Relaxed crystal structures

CaB3O4(OH)3 (P21/c), relaxed in r2SCAN0:
{"group": "P2_1/c", "cell": {"a": 7.194, "b": 8.076, "c": 8.336, "beta": 98.09}, "sites": [["Ca", "4e", 0.0751, 0.2077, 0.3874], ["H", "4e", 0.1337, 0.6163, 0.4208], ["H", "4e", 0.313, 0.5497, 0.1149], ["H", "4e", 0.3522, 0.0472, 0.9347], ["B", "4e", 0.2207, 0.6478, 0.8873], ["B", "4e", 0.3113, 0.0394, 0.1684], ["B", "4e", 0.4847, 0.1909, 0.7168], ["O", "4e", 0.0767, 0.7222, 0.3825], ["O", "4e", 0.169, 0.5447, 0.7459], ["O", "4e", 0.2027, 0.5458, 0.0358], ["O", "4e", 0.2453, 0.0555, 0.9951], ["O", "4e", 0.3395, 0.2076, 0.2406], ["O", "4e", 0.4023, 0.7231, 0.8955], ["O", "4e", 0.4904, 0.5497, 0.6931]]}

CaB4O7 (Pmn21), relaxed in r2SCAN0:
{"group": "Pmn2_1", "cell": {"a": 10.524, "b": 4.341, "c": 4.165}, "sites": [["Ca", "2a", 0, 0.3029, 0], ["B", "4b", 0.3793, 0.1734, 1.0084], ["B", "4b", 0.2493, 0.678, 0.9861], ["O", "2a", 0, 0.7166, 0.3989], ["O", "4b", 0.362, 0.8525, -0.0682], ["O", "4b", 0.3663, 0.223, 0.349], ["O", "4b", 0.225, 0.6369, 0.345]]}

B2O3 (Cmc21), relaxed in r2SCAN0:
{"group": "Cmc2_1", "cell": {"a": 7.764, "b": 4.588, "c": 4.106}, "sites": [["B", "8b", 0.1653, 0.1589, 0.4335], ["O", "4a", 0, 0.2448, 0.5011], ["O", "8b", 0.2907, 0.3697, 0.583]]}

B2O3 (P3121), relaxed in r2SCAN0:
{"group": "P3_121", "cell": {"a": 4.323, "c": 8.343}, "sites": [["B", "6c", 0.3972, 0.23, 0.2247], ["O", "6c", 0.5975, 0.1437, 0.1287], ["O", "3a", 0.16, 0, "1/3"]]}

B2O3 (Pbcn), relaxed in r2SCAN0:
{"group": "Pbcn", "cell": {"a": 7.795, "b": 4.589, "c": 4.109}, "sites": [["B", "8d", 0.1654, 0.1579, 0.1965], ["O", "4c", 0, 0.2447, 0.25], ["O", "8d", 0.2897, 0.3707, 0.3455]]}

B2O3 (Cc), relaxed in r2SCAN0:
{"group": "Cc", "cell": {"a": 7.845, "b": 4.462, "c": 4.729, "beta": 121.71}, "sites": [["B", "4a", 0.3333, 0.0591, 0], ["B", "4a", 0.6714, 0.0968, 0.0097], ["O", "4a", 0.1685, 0.1257, 0.3803], ["O", "4a", 0.4615, 0.0223, 0.3644], ["O", "4a", 0.7655, 0.12, 0.3843]]}

H2O (I41/amd), relaxed in r2SCAN0:
{"group": "I4_1/amd", "origin": 2, "cell": {"a": 4.703, "c": 6.859}, "sites": [["O", "8e", 0, 0.25, 0.1084], ["H", "16h", 0, 0.4142, 0.1935]]}
